Relaxed surfaces of IrPd2Te2Sb (Pnma)

Miller indices refer to the conventional cell with roughly a = 5.6 Å, b = 4.0 Å, c = 21.7 Å. A slab's termination, or an adsorbate's site, needn't be the most stable one. Unless it was free, the lattice is the bulk crystal's, which may come from another functional.

A (001) slab (4 Ir, 8 Pd, 4 Sb and 8 Te atoms), relaxed in PBEsol with the first 13 atoms held:
24
Lattice="4.0868 0 0 0 5.5287 0 0 0 34.713" pbc="T T F"
Ir 1.022 5.437 11.9
Te 3.065 3.966 12.884
Te 1.022 1.031 14.31
Pd 3.065 2.595 15.197
Pd 3.065 5.359 15.757
Te 1.022 3.796 16.644
Te 3.065 1.202 18.069
Ir 1.022 2.673 19.053
Pd 1.022 5.456 19.554
Sb 3.065 3.872 20.275
Sb 1.022 1.657 21.588
Pd 3.065 0.073 22.309
Ir 3.065 2.856 22.81
Te 1.022 1.345 7.217
Ir 3.065 0.025 8.334
Pd 3.065 2.778 8.489
Sb 1.022 4.273 9.361
Sb 3.065 1.113 10.688
Pd 1.022 2.674 11.491
Te 1.022 4.334 23.755
Te 3.065 1.73 25.236
Pd 1.022 0.217 26.078
Pd 1.022 3.007 26.427
Te 3.065 4.484 27.452

A (001) slab (8 Ir, 16 Pd, 8 Sb and 16 Te atoms), relaxed in PBEsol with the first 30 atoms held:
48
Lattice="6.8752 0 0 2.0167 6.5728 0 0 0 36.1389" pbc="T T F"
Ir 2.756 0.767 11.903
Ir 7.202 4.053 11.903
Pd 4.995 2.422 12.404
Pd 2.565 5.708 12.404
Sb 2.506 3.123 13.125
Sb 6.952 6.409 13.125
Sb 1.94 0.163 14.438
Sb 6.386 3.45 14.438
Pd 6.326 0.865 15.159
Pd 3.897 4.151 15.159
Ir 1.689 2.519 15.66
Ir 6.135 5.806 15.66
Te 4.087 1.75 16.644
Te 1.658 5.037 16.644
Te 0.786 1.852 18.069
Te 5.232 5.138 18.069
Pd 5.19 2.566 18.956
Pd 2.76 5.852 18.956
Pd 2.967 0.922 19.516
Pd 7.413 4.209 19.516
Te 5.439 0.209 20.403
Te 3.009 3.495 20.403
Te 1.864 0.107 21.829
Te 6.31 3.394 21.829
Ir 6.342 0.876 22.813
Ir 3.912 4.163 22.813
Pd 1.674 2.508 23.313
Pd 6.12 5.794 23.313
Sb 4.163 1.807 24.034
Sb 1.734 5.093 24.034
Te 3.233 6.201 7.233
Pd 1.635 1.893 8.516
Pd 5.521 5.937 8.516
Pd 6.144 0.357 8.807
Pd 3.358 4.125 8.807
Te 7.63 4.369 9.219
Te 3.952 1.651 9.67
Te 7.261 1.486 10.953
Te 4.765 4.863 10.953
Sb 7.226 1.502 25.356
Sb 4.771 4.825 25.356
Pd 7.25 4.088 26.131
Pd 2.808 0.805 26.249
Ir 2.578 5.717 26.431
Ir 4.99 2.418 26.503
Te 2.687 3.326 27.617
Te 7.199 6.523 27.617
Te 6.282 3.373 28.567

A (013) slab (12 Ir, 24 Pd, 12 Sb and 24 Te atoms), relaxed in PBEsol with the first 24 atoms held:
72
Lattice="5.5287 0 0 0 25.0276 0 0 0 23.9857" pbc="T T F"
Te 3.966 4.998 10.723
Te 4.327 17.512 10.723
Sb 4.422 0.929 10.78
Te 3.796 9.276 10.783
Sb 3.872 13.443 10.78
Te 4.497 21.79 10.783
Pd 2.692 2.703 11.777
Pd 0.073 15.216 11.777
Pd 2.595 7.014 11.856
Pd 0.17 19.528 11.856
Ir 5.437 3.139 12.022
Ir 2.673 11.377 11.964
Ir 2.856 15.653 12.022
Ir 0.092 23.891 11.964
Pd 5.359 7.502 12.13
Pd 2.934 20.016 12.13
Pd 5.456 11.813 12.209
Pd 2.837 24.327 12.209
Sb 1.107 1.073 13.205
Te 1.031 5.24 13.203
Sb 1.657 13.587 13.205
Te 1.733 17.754 13.203
Te 1.202 9.518 13.263
Te 1.563 22.032 13.263
Te 4.112 7.141 7.29
Te 3.807 11.252 7.287
Te 4.181 19.655 7.29
Te 4.486 23.765 7.287
Sb 4.34 2.977 7.386
Sb 3.953 15.491 7.386
Pd 2.568 4.941 8.391
Pd 2.561 9.11 8.358
Pd 0.196 17.455 8.391
Pd 0.203 21.624 8.358
Ir 0.007 0.809 8.498
Ir 5.33 5.16 8.542
Pd 5.334 9.394 8.516
Ir 2.758 13.323 8.498
Ir 2.963 17.674 8.542
Pd 2.959 21.908 8.516
Pd 2.781 1.212 8.643
Pd 5.512 13.726 8.643
Te 1.12 7.225 9.55
Te 1.644 19.739 9.55
Sb 1.111 3.049 9.551
Te 1.21 11.436 9.601
Sb 1.653 15.563 9.551
Te 1.554 23.949 9.601
Te 3.975 3.08 14.385
Te 3.884 7.291 14.436
Sb 3.876 11.467 14.435
Te 4.319 15.594 14.385
Te 4.409 19.805 14.436
Sb 4.417 23.981 14.435
Pd 2.748 0.79 15.342
Pd 0.016 13.304 15.342
Ir 2.566 9.355 15.444
Ir 0.199 21.869 15.444
Ir 5.522 1.193 15.487
Pd 2.569 5.121 15.47
Ir 2.771 13.706 15.487
Pd 0.195 17.635 15.47
Pd 5.325 5.406 15.627
Pd 5.333 9.574 15.594
Pd 2.968 17.92 15.627
Pd 2.961 22.088 15.594
Sb 1.576 11.538 16.599
Sb 1.189 24.052 16.599
Te 1.043 3.264 16.699
Te 1.347 7.375 16.695
Te 1.721 15.778 16.699
Te 1.417 19.889 16.695

A (019) slab (20 Ir, 40 Pd, 20 Sb and 40 Te atoms), relaxed in PBEsol with the first 64 atoms held:
120
Lattice="5.5287 0 0 0 42.7658 0 0 0 27.1225" pbc="T T F"
Te 3.796 9.529 11.343
Ir 2.673 14.274 11.33
Sb 3.872 16.654 11.338
Te 4.497 30.912 11.343
Ir 0.092 35.657 11.33
Sb 4.422 38.037 11.338
Ir 5.437 0.08 11.433
Te 1.031 4.824 11.421
Sb 1.657 19.082 11.425
Ir 2.856 21.462 11.433
Te 1.733 26.207 11.421
Sb 1.107 40.465 11.425
Te 1.202 12.014 11.526
Te 1.563 33.397 11.526
Pd 5.359 7.319 11.622
Pd 2.934 28.702 11.622
Pd 5.456 14.529 11.76
Pd 2.837 35.912 11.76
Pd 0.073 17.692 13.088
Pd 2.692 39.075 13.088
Pd 2.595 3.519 13.226
Pd 0.17 24.902 13.226
Te 4.327 20.207 13.322
Te 3.966 41.59 13.322
Te 3.796 6.014 13.428
Ir 2.673 10.759 13.415
Sb 3.872 13.139 13.423
Te 4.497 27.397 13.428
Ir 0.092 32.142 13.415
Sb 4.422 34.522 13.423
Te 1.031 1.309 13.506
Sb 1.657 15.567 13.51
Ir 2.856 17.948 13.518
Te 1.733 22.692 13.506
Sb 1.107 36.95 13.51
Ir 5.437 39.33 13.518
Te 1.202 8.499 13.611
Te 1.563 29.882 13.611
Pd 5.359 3.804 13.707
Pd 2.934 25.187 13.707
Pd 5.456 11.014 13.845
Pd 2.837 32.397 13.845
Pd 0.073 14.177 15.173
Pd 2.692 35.56 15.173
Pd 2.595 0.004 15.311
Pd 0.17 21.387 15.311
Te 4.327 16.692 15.407
Te 3.966 38.075 15.407
Te 3.796 2.499 15.513
Ir 2.673 7.244 15.5
Sb 3.872 9.624 15.508
Te 4.497 23.882 15.513
Ir 0.092 28.627 15.5
Sb 4.422 31.007 15.508
Sb 1.657 12.052 15.595
Ir 2.856 14.433 15.603
Te 1.733 19.177 15.591
Sb 1.107 33.435 15.595
Ir 5.437 35.816 15.603
Te 1.031 40.56 15.591
Te 1.202 4.984 15.696
Te 1.563 26.367 15.696
Pd 5.359 0.29 15.792
Pd 2.934 21.672 15.792
Sb 4.38 2.259 7.266
Te 1.504 40.516 7.387
Ir 5.489 42.644 7.526
Pd 2.753 0.167 7.679
Pd 2.567 3.322 9.056
Te 3.792 5.687 9.085
Te 1.001 8.454 9.348
Te 3.756 12.971 9.262
Sb 3.819 20.154 9.285
Sb 1.041 1.249 9.368
Pd 2.45 10.694 9.445
Te 1.172 15.629 9.365
Te 1.357 36.936 9.4
Ir 0.075 39.312 9.353
Sb 4.208 41.523 9.392
Ir 5.317 3.603 9.451
Ir 2.653 17.798 9.479
Pd 2.816 39.258 9.605
Pd 5.257 10.842 9.658
Pd 5.427 18.042 9.714
Pd 2.6 7.058 11.115
Pd 0.085 21.16 11.11
Te 4.398 23.574 11.203
Pd 2.63 42.673 11.156
Te 3.963 2.351 11.28
Pd 0.264 28.607 11.559
Pd 2.904 28.76 15.684
Pd 5.407 7.447 15.807
Pd 2.703 32.098 17.23
Pd 0.023 10.707 17.314
Pd 2.504 39.261 17.275
Pd 0.224 17.953 17.366
Ir 2.572 3.712 17.489
Te 4.261 13.144 17.502
Ir 5.463 32.25 17.455
Pd 5.227 39.378 17.481
Sb 3.832 6.064 17.577
Sb 1.539 8.558 17.56
Te 1.711 15.789 17.55
Pd 3.038 18.082 17.639
Te 4.501 20.417 17.581
Sb 1.204 29.906 17.565
Te 4.013 34.449 17.593
Te 1.036 37.103 17.65
Te 3.781 41.634 17.583
Ir 2.812 10.873 17.707
Te 1.071 1.601 17.827
Pd 5.343 3.964 17.867
Pd 0.014 7.181 19.247
Pd 0.247 14.433 19.252
Ir 2.758 7.416 19.444
Pd 3.041 14.578 19.469
Te 4.515 16.806 19.562
Sb 1.601 5.052 19.661
Te 4.261 9.548 19.663
Te 1.735 12.303 19.727
